Relaxed crystal structures

Ra2ScTaO6 (Fm-3m), relaxed in r2SCAN:
{"group": "Fm-3m", "cell": {"a": 8.333}, "sites": [["Ra", "8c", 0.25, 0.25, 0.25], ["Sc", "4b", 0.5, 0.5, 0.5], ["Ta", "4a", 0, 0, 0], ["O", "24e", 0.2415, 0, 0]]}
